Relaxed point defects in Mg10Sb2Te7 (I-4m2)

Each is one defect in a periodic cell, named by the atoms that it adds and removes. Nearby atoms may have rearranged, and its site needn't be the most stable one. Unless it was free, the lattice is the bulk crystal's, which may come from another functional.

One Te vacancy (Mg50Sb10Te34, charge +2), relaxed in r2SCAN+rVV10:
94
Lattice="-4.5924 -9.1849 0 -9.1849 4.5924 0 -6.8887 -2.2962 -29.0364" pbc="T T T"
Mg -16.074 -6.888 -28.954
Mg -13.787 -4.606 -29.014
Mg -16.05 -2.271 -28.971
Mg -11.505 -2.318 -28.97
Mg -13.768 0.016 -29.014
Mg -11.476 -11.433 -28.886
Mg -13.754 -9.201 -28.904
Mg -11.486 -6.934 -28.886
Mg -18.393 -4.573 -28.908
Mg -9.185 -4.591 -28.942
Sb -16.062 -4.579 -27.319
Sb -11.504 -4.598 -27.306
Sb -16.05 0.009 -27.306
Sb -11.494 -0.011 -27.317
Sb -11.479 -9.184 -27.209
Mg -16.074 -6.887 -25.565
Mg -16.07 -2.287 -25.556
Mg -11.485 -2.302 -25.555
Mg -11.489 -6.848 -25.504
Mg -6.879 -2.334 -25.504
Te -18.349 -6.894 -24.009
Te -13.797 -6.883 -24.011
Te -9.172 -6.876 -24.019
Te -13.778 -2.295 -24.027
Te -9.197 -2.304 -24.019
Mg -9.18 -9.179 -22.418
Mg -13.787 -4.583 -22.412
Mg -9.186 -4.59 -22.401
Mg -13.766 -0.008 -22.409
Mg -9.186 -0.004 -22.417
Te -11.478 -9.185 -20.872
Te -16.077 -4.59 -20.856
Te -11.49 -4.589 -20.862
Te -6.883 -4.595 -20.863
Te -11.474 -0.002 -20.856
Mg -16.073 -6.888 -19.277
Mg -11.482 -6.889 -19.288
Mg -16.072 -2.295 -19.275
Mg -11.483 -2.295 -19.274
Mg -6.888 -2.295 -19.287
Te -13.773 -6.885 -17.711
Te -9.189 -6.89 -17.711
Te -13.779 -2.295 -17.699
Te -9.181 -2.293 -17.71
Te -13.782 2.294 -17.711
Mg -9.194 -9.188 -16.155
Mg -9.186 -4.592 -16.157
Mg -9.179 0.005 -16.153
Mg -13.771 -4.594 -16.145
Mg -13.789 0.004 -16.144
Te -16.079 -4.595 -14.57
Te -11.472 -4.592 -14.551
Te -11.481 0.007 -14.568
Te -6.903 -4.591 -14.549
Te -6.889 0.002 -14.548
Mg -11.463 -6.887 -13.01
Mg -6.899 -6.899 -13.028
Mg -11.473 -2.284 -13.03
Mg -6.911 -2.295 -13.01
Mg -11.485 2.298 -13.026
Te -9.171 -6.923 -11.376
Te -13.777 -2.297 -11.429
Te -9.204 -2.263 -11.378
Te -4.602 -2.324 -11.419
Te -9.183 2.323 -11.421
Mg -13.762 -4.569 -9.897
Mg -9.184 -4.592 -9.916
Mg -4.609 -4.617 -9.897
Mg -4.607 -0.062 -9.868
Mg -9.172 0.061 -9.867
Te -6.862 -9.222 -8.247
Te -11.483 -4.666 -8.238
Te -6.886 -4.518 -8.237
Te -11.51 0.04 -8.247
Te -6.888 0 -8.219
Mg -7.465 -6.875 -7.051
Mg -10.905 -2.309 -7.052
Mg -11.475 -6.931 -6.604
Mg -6.895 -2.253 -6.603
Mg -11.482 2.298 -6.629
Te -4.581 -2.147 -5.063
Te -9.196 2.152 -5.064
Te -9.213 -6.84 -4.97
Te -9.157 -2.345 -4.971
Mg -9.204 -0.082 -3.364
Mg -4.574 0.086 -3.362
Mg -9.185 -4.591 -3.33
Mg -4.599 -3.831 -2.957
Mg -9.18 3.835 -2.958
Sb -6.884 -4.663 -1.652
Sb -11.487 -4.519 -1.653
Sb -6.889 0.002 -1.7
Sb -11.483 -0.019 -1.642
Sb -2.296 0.024 -1.641

One Te vacancy (Mg50Sb10Te34, charge -2), relaxed in r2SCAN+rVV10:
94
Lattice="-4.5924 -9.1849 0 -9.1849 4.5924 0 -6.8887 -2.2962 -29.0364" pbc="T T T"
Sb -11.386 -4.579 -27.478
Sb -16.172 -0.01 -27.479
Sb -11.481 -9.185 -27.419
Sb -16.075 -4.567 -27.353
Sb -11.48 -0.021 -27.352
Mg -11.454 -6.867 -25.785
Mg -6.916 -2.316 -25.784
Mg -16.074 -6.887 -25.716
Mg -16.094 -2.254 -25.742
Mg -11.46 -2.335 -25.741
Te -18.397 -6.903 -24.111
Te -13.749 -6.876 -24.112
Te -9.195 -6.878 -24.079
Te -13.778 -2.298 -24.11
Te -9.174 -2.307 -24.078
Mg -9.196 -9.195 -22.533
Mg -13.783 -4.587 -22.526
Mg -9.185 -4.593 -22.494
Mg -13.774 -0.008 -22.527
Mg -9.171 0.009 -22.532
Te -11.479 -9.188 -20.879
Te -16.083 -4.597 -20.894
Te -11.493 -4.585 -20.878
Te -6.879 -4.601 -20.877
Te -11.472 0.005 -20.898
Mg -16.074 -6.89 -19.293
Mg -11.476 -6.887 -19.288
Mg -16.071 -2.307 -19.286
Mg -11.48 -2.286 -19.288
Mg -6.893 -2.301 -19.287
Te -13.775 -6.899 -17.682
Te -9.18 -6.882 -17.67
Te -13.775 -2.297 -17.67
Te -9.187 -2.302 -17.669
Te -13.78 2.303 -17.68
Mg -9.189 -9.18 -16.052
Mg -13.769 -4.603 -16.064
Mg -13.785 0.009 -16.062
Mg -9.18 -0.004 -16.053
Mg -9.185 -4.593 -16.037
Te -16.065 -4.595 -14.478
Te -11.488 -4.625 -14.451
Te -6.882 -4.553 -14.452
Te -11.486 0.01 -14.479
Te -6.889 0 -14.451
Mg -6.884 -6.877 -12.856
Mg -11.486 -2.301 -12.857
Mg -11.524 -6.911 -12.774
Mg -6.848 -2.27 -12.772
Mg -11.481 2.3 -12.824
Te -9.176 -6.907 -11.289
Te -13.777 -2.293 -11.294
Te -9.196 -2.276 -11.287
Te -4.544 -2.25 -11.193
Te -9.234 2.257 -11.191
Mg -9.187 -4.591 -9.678
Mg -13.829 -4.574 -9.604
Mg -4.543 -4.604 -9.605
Mg -9.29 -0.069 -9.521
Mg -4.49 0.074 -9.521
Te -11.484 -4.556 -8.157
Te -6.888 -4.624 -8.16
Te -6.89 0.002 -8.112
Te -6.82 -9.008 -7.888
Te -11.553 -0.172 -7.886
Mg -11.566 -6.839 -6.549
Mg -6.805 -2.344 -6.549
Mg -11.482 2.299 -6.504
Mg -6.602 -6.558 -6.007
Mg -11.773 -2.621 -6.006
Te -9.265 -6.886 -5.011
Te -9.109 -2.294 -5.016
Te -4.57 -2.384 -4.915
Te -9.207 2.388 -4.916
Mg -5.025 -5.096 -3.947
Mg -13.35 -4.083 -3.947
Mg -9.159 0.013 -3.488
Mg -4.619 -0.009 -3.487
Mg -9.185 -4.589 -3.45
Sb -11.555 -0.113 -1.908
Sb -2.224 0.114 -1.906
Sb -11.459 -4.629 -1.706
Sb -6.913 -4.555 -1.704
Sb -6.889 -0.001 -1.712
Mg -2.298 -2.296 -0.362
Mg -13.795 -4.585 -0.172
Mg -4.577 -4.598 -0.171
Mg -6.905 -6.867 -0.074
Mg -11.466 -2.316 -0.075
Mg -9.266 -0.043 -0.149
Mg -4.514 0.046 -0.148
Mg -9.187 -4.591 -0.04
Mg -6.877 -2.28 -0.01
Mg -6.901 2.282 -0.011

One Te vacancy (Mg50Sb10Te34, charge +1, atomic moments summing to 0.2 μB), relaxed in r2SCAN+rVV10:
94
Lattice="-4.5924 -9.1849 0 -9.1849 4.5924 0 -6.8887 -2.2962 -29.0364" pbc="T T T"
Mg -13.748 -9.221 -28.991
Mg -16.075 -6.888 -29.004
Mg -18.4 -4.554 -28.994
Mg -13.824 -4.597 -29.021
Mg -13.732 0.006 -29.024
Mg -11.445 -11.396 -28.915
Mg -11.519 -6.97 -28.914
Mg -9.186 -4.591 -28.87
Sb -16.101 -4.539 -27.359
Sb -11.456 -0.05 -27.358
Sb -11.546 -4.623 -27.295
Sb -16.01 0.033 -27.295
Sb -11.479 -9.183 -27.223
Mg -16.073 -6.886 -25.661
Mg -16.075 -2.285 -25.609
Mg -11.478 -2.304 -25.607
Mg -11.499 -6.87 -25.53
Mg -6.868 -2.312 -25.531
Te -18.326 -6.889 -24.03
Te -13.821 -6.885 -24.03
Te -9.172 -6.873 -24.028
Te -13.778 -2.294 -24.049
Te -9.194 -2.306 -24.027
Mg -9.17 -9.179 -22.455
Mg -13.791 -4.582 -22.454
Mg -13.762 -0.007 -22.453
Mg -9.194 -0.002 -22.453
Mg -9.184 -4.59 -22.429
Te -11.477 -9.184 -20.897
Te -16.074 -4.586 -20.866
Te -11.493 -4.59 -20.879
Te -6.876 -4.593 -20.879
Te -11.478 -0.005 -20.867
Mg -16.072 -6.888 -19.3
Mg -11.483 -6.891 -19.315
Mg -16.07 -2.292 -19.295
Mg -11.485 -2.299 -19.295
Mg -6.886 -2.292 -19.316
Te -13.772 -6.889 -17.721
Te -9.19 -6.887 -17.724
Te -13.778 -2.296 -17.706
Te -9.179 -2.295 -17.726
Te -13.783 2.298 -17.723
Mg -9.192 -9.185 -16.16
Mg -9.187 -4.591 -16.161
Mg -13.789 0.006 -16.151
Mg -9.179 0 -16.158
Mg -13.768 -4.597 -16.15
Te -16.076 -4.589 -14.572
Te -6.901 -4.583 -14.551
Te -11.481 -0.001 -14.571
Te -6.888 -0.001 -14.551
Te -11.472 -4.6 -14.549
Mg -11.465 -6.894 -12.988
Mg -6.9 -6.891 -13.014
Mg -11.475 -2.291 -13.013
Mg -6.91 -2.291 -12.986
Mg -11.484 2.297 -13.024
Te -9.169 -6.916 -11.367
Te -13.779 -2.296 -11.42
Te -9.208 -2.268 -11.367
Te -4.592 -2.309 -11.416
Te -9.191 2.309 -11.418
Mg -13.779 -4.58 -9.881
Mg -9.186 -4.593 -9.873
Mg -4.593 -4.606 -9.88
Mg -4.593 -0.051 -9.83
Mg -9.184 0.052 -9.829
Te -6.855 -9.237 -8.223
Te -11.502 -4.675 -8.244
Te -6.872 -4.51 -8.244
Te -6.887 0 -8.224
Te -11.514 0.051 -8.223
Mg -7.385 -6.869 -7.01
Mg -10.985 -2.318 -7.013
Mg -11.501 -6.942 -6.574
Mg -6.868 -2.242 -6.574
Mg -11.482 2.296 -6.537
Te -9.203 -6.794 -5.009
Te -9.167 -2.381 -5.01
Te -4.588 -2.163 -5.041
Te -9.19 2.168 -5.042
Mg -9.281 -0.131 -3.419
Mg -4.498 0.138 -3.419
Mg -9.186 -4.587 -3.298
Mg -4.666 -2.899 -2.387
Mg -9.116 2.901 -2.386
Sb -6.888 -0.002 -1.793
Sb -11.499 -4.554 -1.683
Sb -6.872 -4.629 -1.682
Sb -11.555 0.047 -1.684
Sb -2.227 -0.044 -1.682
Mg -4.575 -0.094 -0.033
Mg -9.205 0.098 -0.036

One Te vacancy (Mg50Sb10Te34, charge -1, atomic moments summing to 0.3 μB), relaxed in r2SCAN+rVV10:
94
Lattice="-4.5924 -9.1849 0 -9.1849 4.5924 0 -6.8887 -2.2962 -29.0364" pbc="T T T"
Sb -11.395 -4.571 -27.495
Sb -16.162 -0.019 -27.497
Sb -11.481 -9.184 -27.428
Sb -16.06 -4.589 -27.402
Sb -11.497 -0.002 -27.404
Mg -11.455 -6.862 -25.768
Mg -6.912 -2.322 -25.769
Mg -16.074 -6.888 -25.717
Mg -16.081 -2.274 -25.746
Mg -11.471 -2.316 -25.746
Te -18.393 -6.903 -24.124
Te -13.754 -6.874 -24.125
Te -9.183 -6.884 -24.104
Te -13.776 -2.3 -24.127
Te -9.182 -2.302 -24.105
Mg -9.195 -9.194 -22.529
Mg -13.782 -4.587 -22.521
Mg -9.185 -4.593 -22.505
Mg -13.774 -0.009 -22.522
Mg -9.173 0.009 -22.529
Te -11.479 -9.188 -20.888
Te -16.082 -4.595 -20.9
Te -11.489 -4.587 -20.89
Te -6.883 -4.598 -20.888
Te -11.473 0.004 -20.903
Mg -16.073 -6.888 -19.291
Mg -11.478 -6.886 -19.286
Mg -16.073 -2.303 -19.285
Mg -11.478 -2.289 -19.288
Mg -6.889 -2.301 -19.284
Te -13.777 -6.892 -17.675
Te -9.182 -6.884 -17.667
Te -13.775 -2.296 -17.671
Te -9.185 -2.3 -17.667
Te -13.776 2.3 -17.674
Mg -9.189 -9.182 -16.051
Mg -13.775 -4.596 -16.06
Mg -13.778 0.005 -16.058
Mg -9.181 -0.002 -16.053
Mg -9.185 -4.592 -16.04
Te -16.071 -4.59 -14.457
Te -11.482 0.002 -14.458
Te -11.489 -4.619 -14.444
Te -6.882 -4.56 -14.444
Te -6.89 0 -14.441
Mg -11.514 -6.906 -12.787
Mg -6.89 -6.872 -12.845
Mg -11.481 -2.308 -12.845
Mg -6.859 -2.276 -12.786
Mg -11.483 2.299 -12.828
Te -13.779 -2.294 -11.267
Te -9.183 -6.878 -11.249
Te -9.189 -2.297 -11.249
Te -4.555 -2.259 -11.188
Te -9.225 2.262 -11.188
Mg -13.806 -4.581 -9.609
Mg -9.187 -4.588 -9.61
Mg -4.566 -4.598 -9.609
Mg -4.511 0.066 -9.552
Mg -9.27 -0.059 -9.55
Te -6.873 -4.649 -8.07
Te -11.5 -4.531 -8.068
Te -6.889 0.001 -8.092
Te -6.826 -9.038 -7.91
Te -11.547 -0.142 -7.908
Mg -11.502 -6.857 -6.531
Mg -6.869 -2.325 -6.533
Mg -11.482 2.299 -6.497
Mg -6.564 -6.705 -6.089
Mg -11.808 -2.475 -6.089
Te -9.178 -6.908 -4.989
Te -9.193 -2.276 -4.993
Te -4.602 -2.444 -4.931
Te -9.178 2.45 -4.929
Mg -4.829 -5.106 -3.813
Mg -13.543 -4.073 -3.811
Mg -4.613 -0.065 -3.485
Mg -9.168 0.067 -3.488
Mg -9.185 -4.59 -3.447
Sb -11.556 -0.103 -1.909
Sb -2.224 0.102 -1.907
Sb -11.488 -4.605 -1.763
Sb -6.882 -4.578 -1.761
Sb -6.891 0.001 -1.751
Mg -2.298 -2.296 -0.343
Mg -13.795 -4.588 -0.151
Mg -9.248 -0.051 -0.151
Mg -4.532 0.052 -0.151
Mg -6.899 -6.867 -0.083
Mg -9.186 -4.591 -0.091
Mg -4.575 -4.595 -0.15
Mg -11.472 -2.317 -0.084
Mg -6.863 -2.286 -0.062
Mg -6.917 2.288 -0.063

One Sb vacancy (Mg50Sb9Te35, charge -3), relaxed in r2SCAN+rVV10:
94
Lattice="-4.5924 -9.1849 0 -9.1849 4.5924 0 -6.8887 -2.2962 -29.0364" pbc="T T T"
Mg -16.088 -6.876 -29.026
Mg -13.855 -4.569 -28.95
Mg -9.202 -4.611 -28.975
Mg -16.141 -2.31 -28.959
Mg -11.439 -2.29 -28.975
Mg -13.728 -0.007 -28.96
Mg -13.226 -9.167 -28.885
Mg -11.539 -6.786 -28.929
Mg -16.086 2.185 -28.937
Mg -19.04 -4.621 -28.699
Sb -11.195 0.042 -27.359
Sb -16.37 -4.632 -27.329
Sb -11.548 -4.538 -27.257
Sb -16.03 -0.053 -27.258
Mg -11.356 -10.705 -26.007
Mg -11.477 -7.659 -25.996
Mg -16.102 -2.352 -25.65
Mg -11.431 -2.231 -25.663
Mg -16.052 -6.892 -25.626
Te -9.072 -2.278 -24.152
Te -18.386 -6.926 -24.083
Te -13.7 -6.87 -24.112
Te -9.247 -6.881 -24.105
Te -13.761 -2.296 -24.053
Mg -9.182 -9.187 -22.623
Mg -13.751 -4.619 -22.554
Mg -9.167 -4.569 -22.635
Mg -9.165 0 -22.627
Mg -13.78 0.011 -22.532
Te -11.471 -9.186 -20.912
Te -16.076 -4.588 -20.91
Te -11.449 -4.589 -20.901
Te -6.902 -4.588 -20.886
Te -11.45 -0.01 -20.904
Mg -16.064 -6.89 -19.383
Mg -11.47 -6.893 -19.379
Mg -16.08 -2.297 -19.367
Mg -11.469 -2.301 -19.362
Mg -6.884 -2.286 -19.368
Te -13.771 -6.888 -17.722
Te -9.184 -6.89 -17.704
Te -13.777 -2.295 -17.718
Te -9.177 -2.296 -17.703
Te -13.765 2.296 -17.72
Mg -9.179 -9.19 -16.15
Mg -13.777 -4.594 -16.155
Mg -13.775 0.001 -16.155
Mg -9.186 0.004 -16.151
Mg -9.181 -4.593 -16.143
Te -16.069 -4.593 -14.527
Te -11.484 -4.595 -14.53
Te -6.881 -4.594 -14.527
Te -11.482 0 -14.53
Te -6.887 -0.001 -14.535
Mg -11.482 -6.892 -12.937
Mg -6.887 -6.89 -12.93
Mg -11.484 -2.297 -12.933
Mg -6.891 -2.294 -12.937
Mg -11.482 2.295 -12.931
Te -4.597 -2.295 -11.35
Te -9.188 -6.889 -11.349
Te -13.777 -2.296 -11.342
Te -9.186 -2.3 -11.349
Te -9.183 2.292 -11.347
Mg -13.771 -4.597 -9.716
Mg -9.192 -4.595 -9.716
Mg -4.609 -4.588 -9.716
Mg -9.191 -0.005 -9.718
Mg -4.593 0.001 -9.718
Te -6.886 -9.187 -8.168
Te -11.481 -4.58 -8.153
Te -6.903 -4.614 -8.157
Te -11.493 0.004 -8.172
Te -6.892 -0.006 -8.17
Mg -11.474 -6.891 -6.509
Mg -6.887 -6.908 -6.479
Mg -11.501 -2.277 -6.486
Mg -6.92 -2.307 -6.511
Mg -11.487 2.296 -6.507
Te -9.193 -6.926 -4.966
Te -9.202 -2.264 -4.968
Te -4.613 -2.325 -5.004
Te -9.185 2.312 -4.991
Te -4.6 -6.89 -4.936
Mg -13.772 -4.616 -3.261
Mg -9.221 -4.593 -3.316
Mg -4.607 -4.571 -3.256
Mg -4.603 -0.066 -3.292
Mg -9.234 0.048 -3.271
Sb -6.932 -4.584 -1.681
Sb -6.907 0.006 -1.65
Sb -2.309 0.018 -1.668
Sb -11.482 -4.551 -1.642
Sb -11.518 -0.09 -1.615

One Sb vacancy (Mg50Sb9Te35, charge -1), relaxed in r2SCAN+rVV10:
94
Lattice="-4.5924 -9.1849 0 -9.1849 4.5924 0 -6.8887 -2.2962 -29.0364" pbc="T T T"
Mg -16.082 -6.888 -28.991
Mg -13.816 -4.582 -29.01
Mg -16.121 -2.385 -29.004
Mg -11.447 -2.212 -29.006
Mg -13.755 -0.011 -29.011
Mg -11.509 -6.751 -28.941
Mg -16.061 2.157 -28.935
Mg -13.345 -9.143 -28.619
Mg -18.828 -4.634 -28.595
Sb -16.235 -4.641 -27.299
Sb -11.52 -4.438 -27.316
Sb -16.05 -0.159 -27.314
Sb -11.331 0.046 -27.303
Mg -11.546 -7.035 -26.044
Mg -6.813 -2.156 -26.039
Mg -16.071 -6.892 -25.6
Mg -16.081 -2.385 -25.622
Mg -11.471 -2.211 -25.625
Te -9.313 -6.936 -24.204
Te -9.053 -2.259 -24.204
Te -18.45 -6.865 -24.137
Te -13.691 -6.92 -24.143
Te -13.776 -2.298 -24.034
Mg -9.183 -4.596 -22.68
Mg -9.214 -9.171 -22.557
Mg -9.149 -0.02 -22.56
Mg -13.725 -4.639 -22.544
Mg -13.824 0.039 -22.538
Te -16.068 -4.603 -20.969
Te -11.424 -4.585 -20.95
Te -11.478 0.011 -20.968
Te -11.478 -9.189 -20.892
Te -6.944 -4.601 -20.948
Mg -16.07 -6.888 -19.37
Mg -11.46 -6.872 -19.351
Mg -16.076 -2.31 -19.377
Mg -11.476 -2.284 -19.378
Mg -6.906 -2.316 -19.346
Te -13.777 -2.296 -17.761
Te -13.773 -6.875 -17.748
Te -9.17 -6.896 -17.73
Te -9.199 -2.29 -17.728
Te -13.776 2.283 -17.748
Mg -13.78 -4.584 -16.153
Mg -13.774 -0.009 -16.154
Mg -9.184 -9.199 -16.15
Mg -9.185 -4.593 -16.145
Mg -9.185 0.013 -16.15
Te -16.073 -4.594 -14.539
Te -11.486 -4.595 -14.542
Te -6.884 -4.594 -14.543
Te -11.481 0 -14.54
Te -6.888 -0.002 -14.541
Mg -11.481 -6.889 -12.938
Mg -6.889 -6.888 -12.936
Mg -11.481 -2.298 -12.936
Mg -6.89 -2.298 -12.937
Mg -11.481 2.295 -12.934
Te -9.186 -6.885 -11.341
Te -13.778 -2.296 -11.337
Te -9.185 -2.299 -11.339
Te -4.594 -2.294 -11.341
Te -9.183 2.293 -11.339
Mg -13.779 -4.594 -9.722
Mg -9.187 -4.593 -9.717
Mg -4.598 -4.59 -9.722
Mg -9.186 -0.004 -9.724
Mg -4.598 0.003 -9.726
Te -6.895 -9.179 -8.141
Te -11.484 -4.602 -8.133
Te -6.891 -4.584 -8.132
Te -11.484 -0.005 -8.141
Te -6.892 -0.004 -8.135
Mg -11.493 -6.898 -6.501
Mg -6.894 -6.884 -6.51
Mg -11.485 -2.3 -6.511
Mg -6.886 -2.291 -6.496
Mg -11.485 2.297 -6.528
Te -9.193 -6.888 -4.933
Te -4.597 -6.889 -4.944
Te -9.19 -2.299 -4.931
Te -4.578 -2.301 -4.932
Te -9.206 2.304 -4.933
Mg -13.766 -4.588 -3.299
Mg -9.196 -4.594 -3.295
Mg -4.613 -4.597 -3.3
Mg -9.245 0.008 -3.311
Mg -4.547 -0.006 -3.312
Sb -6.895 0 -1.677
Sb -6.887 -4.679 -1.598
Sb -11.497 -4.501 -1.592
Sb -11.542 -0.125 -1.584
Sb -2.247 0.117 -1.586
Mg -2.303 -2.3 -0.001

One Sb vacancy (Mg50Sb9Te35, charge -2, atomic moments summing to 0.2 μB), relaxed in r2SCAN+rVV10:
94
Lattice="-4.5924 -9.1849 0 -9.1849 4.5924 0 -6.8887 -2.2962 -29.0364" pbc="T T T"
Mg -16.094 -6.877 -29.003
Mg -9.203 -4.606 -28.962
Mg -16.136 -2.32 -28.953
Mg -11.452 -2.281 -28.964
Mg -13.74 -0.005 -28.965
Mg -16.078 2.166 -28.951
Mg -11.535 -6.762 -28.949
Mg -13.851 -4.573 -28.948
Mg -13.306 -9.158 -28.798
Mg -18.961 -4.622 -28.64
Sb -16.327 -4.633 -27.308
Sb -11.547 -4.526 -27.251
Sb -16.036 -0.067 -27.252
Sb -11.255 0.042 -27.332
Mg -11.362 -10.927 -26.06
Mg -11.49 -7.455 -26.059
Mg -16.05 -6.891 -25.61
Mg -16.085 -2.361 -25.633
Mg -11.441 -2.226 -25.643
Te -9.276 -6.912 -24.16
Te -9.043 -2.258 -24.193
Te -18.41 -6.889 -24.115
Te -13.671 -6.908 -24.145
Te -13.759 -2.296 -24.043
Mg -9.165 -4.577 -22.678
Mg -9.181 -9.178 -22.59
Mg -13.717 -4.64 -22.567
Mg -9.155 -0.01 -22.598
Mg -13.803 0.032 -22.545
Te -11.467 -9.187 -20.909
Te -16.051 -4.599 -20.949
Te -11.422 -4.583 -20.934
Te -6.92 -4.595 -20.925
Te -11.464 0.005 -20.944
Mg -16.061 -6.888 -19.382
Mg -11.458 -6.882 -19.376
Mg -16.07 -2.306 -19.384
Mg -11.47 -2.288 -19.381
Mg -6.893 -2.299 -19.366
Te -13.765 -6.881 -17.741
Te -9.171 -6.896 -17.727
Te -13.772 -2.295 -17.745
Te -9.187 -2.291 -17.723
Te -13.768 2.291 -17.742
Mg -9.181 -9.194 -16.155
Mg -13.776 -4.588 -16.159
Mg -9.182 -4.594 -16.155
Mg -13.774 -0.003 -16.16
Mg -9.183 0.01 -16.155
Te -16.07 -4.593 -14.537
Te -11.482 -4.595 -14.541
Te -6.884 -4.595 -14.54
Te -11.481 0.001 -14.538
Te -6.886 -0.002 -14.539
Mg -11.482 -6.89 -12.939
Mg -6.889 -6.89 -12.935
Mg -11.483 -2.298 -12.938
Mg -6.893 -2.298 -12.939
Mg -11.482 2.295 -12.935
Te -9.188 -6.887 -11.345
Te -13.778 -2.297 -11.34
Te -9.187 -2.3 -11.344
Te -4.598 -2.297 -11.346
Te -9.185 2.293 -11.343
Mg -13.776 -4.595 -9.717
Mg -9.192 -4.594 -9.714
Mg -4.606 -4.591 -9.716
Mg -9.193 -0.004 -9.719
Mg -4.596 0.001 -9.721
Te -6.891 -9.182 -8.151
Te -11.492 -0.004 -8.15
Te -6.895 -0.005 -8.153
Te -11.486 -4.594 -8.138
Te -6.9 -4.598 -8.139
Mg -11.488 -6.898 -6.499
Mg -6.894 -6.895 -6.486
Mg -11.499 -2.292 -6.49
Mg -6.91 -2.296 -6.499
Mg -11.488 2.296 -6.513
Te -4.601 -2.308 -4.966
Te -9.198 2.295 -4.955
Te -9.198 -6.907 -4.943
Te -4.604 -6.89 -4.927
Te -9.201 -2.278 -4.943
Mg -13.776 -4.611 -3.276
Mg -9.22 -4.592 -3.303
Mg -4.608 -4.577 -3.272
Mg -9.243 0.021 -3.27
Mg -4.59 -0.034 -3.288
Sb -6.921 -4.612 -1.642
Sb -11.495 -4.526 -1.614
Sb -11.531 -0.097 -1.585
Sb -6.908 0.002 -1.639
Sb -2.291 0.046 -1.621

One interstitial Te atom (Mg50Sb10Te36, charge -2), loosely relaxed in r2SCAN+rVV10:
96
Lattice="-4.5924 -9.1849 0 -9.1849 4.5924 0 -6.8887 -2.2962 -29.0364" pbc="T T T"
Mg -18.374 -4.35 -29.007
Mg -11.545 -6.64 -28.85
Mg -16.007 -2.02 -28.933
Mg -9.18 -4.318 -28.613
Sb -11.935 -4.248 -27.527
Sb -11.471 0.144 -27.497
Sb -15.592 0.312 -27.532
Sb -11.5 -9.083 -27.368
Sb -16.068 -4.475 -27.411
Te -9.178 -5.438 -25.88
Mg -16.041 -6.819 -25.723
Mg -11.545 -2.159 -25.739
Mg -6.912 -2.249 -25.674
Mg -16.386 -2.623 -25.256
Mg -11.111 -7.255 -25.225
Te -13.712 -6.935 -24.113
Te -13.834 -2.423 -24.061
Te -9.24 -2.153 -24.058
Te -13.743 2.073 -24.058
Te -9.15 -7.672 -23.231
Mg -9.194 -4.85 -23.01
Mg -13.731 -4.706 -22.488
Mg -13.819 -0.189 -22.481
Mg -9.197 0.034 -22.44
Mg -18.349 -5.359 -21.929
Te -11.361 -4.733 -21.004
Te -7.003 -4.735 -20.993
Te -11.515 -0.131 -20.842
Te -11.626 -9.463 -20.656
Te -15.882 -4.911 -20.664
Mg -11.415 -7.004 -19.398
Mg -11.475 -2.49 -19.388
Mg -16.099 -2.436 -19.428
Mg -7.015 -2.608 -19.228
Mg -15.979 -7.158 -19.121
Te -13.791 -2.407 -17.769
Te -9.157 -7.01 -17.723
Te -13.814 2.138 -17.695
Te -13.643 -7.034 -17.623
Te -9.28 -2.471 -17.615
Mg -9.199 -9.31 -16.168
Mg -13.782 -4.676 -16.164
Mg -9.219 -4.763 -16.085
Mg -13.774 -0.153 -16.143
Mg -9.146 -0.148 -16.094
Te -16.082 -4.664 -14.56
Te -11.519 -4.661 -14.499
Te -6.886 -4.679 -14.529
Te -11.48 -0.067 -14.533
Te -6.859 -0.087 -14.496
Mg -6.891 -6.967 -12.952
Mg -11.485 2.24 -12.961
Mg -11.5 -6.956 -12.932
Mg -6.879 -2.384 -12.932
Mg -11.479 -2.349 -12.938
Te -9.188 -6.882 -11.369
Te -13.782 -2.306 -11.362
Te -9.182 -2.306 -11.356
Te -4.583 -2.3 -11.356
Te -9.202 2.282 -11.354
Mg -13.777 -4.595 -9.757
Mg -4.597 -4.593 -9.759
Mg -4.59 0.018 -9.77
Mg -9.189 -4.591 -9.745
Mg -9.189 -0.007 -9.749
Te -6.892 -9.098 -8.203
Te -11.488 -4.551 -8.184
Te -6.889 -4.508 -8.191
Te -11.489 0.043 -8.199
Te -6.88 0.066 -8.203
Mg -6.863 -6.794 -6.568
Mg -11.488 -2.247 -6.566
Mg -6.87 -2.201 -6.557
Mg -11.508 2.372 -6.614
Mg -11.496 -6.84 -6.548
Te -9.236 2.433 -5.06
Te -9.17 -6.779 -5.047
Te -4.582 -6.734 -4.999
Te -4.573 -2.22 -5.012
Te -9.183 -2.12 -5.05
Mg -9.106 -4.442 -3.471
Mg -13.802 -4.465 -3.411
Mg -4.535 0.107 -3.424
Mg -9.369 0.174 -3.376
Mg -4.502 -4.464 -3.285
Sb -6.97 0.265 -1.967
Sb -11.402 -4.181 -1.91
Sb -6.868 -4.483 -1.765
Sb -2.277 0.08 -1.701
Sb -11.498 0.339 -1.514
Mg -6.748 2.603 -0.402
Mg -7.042 -2.043 -0.344
Mg -4.698 0.162 -0.162
Mg -6.866 -6.778 -0.052
Mg -13.661 -4.415 -0.118
Mg -9.174 -4.412 -0.063
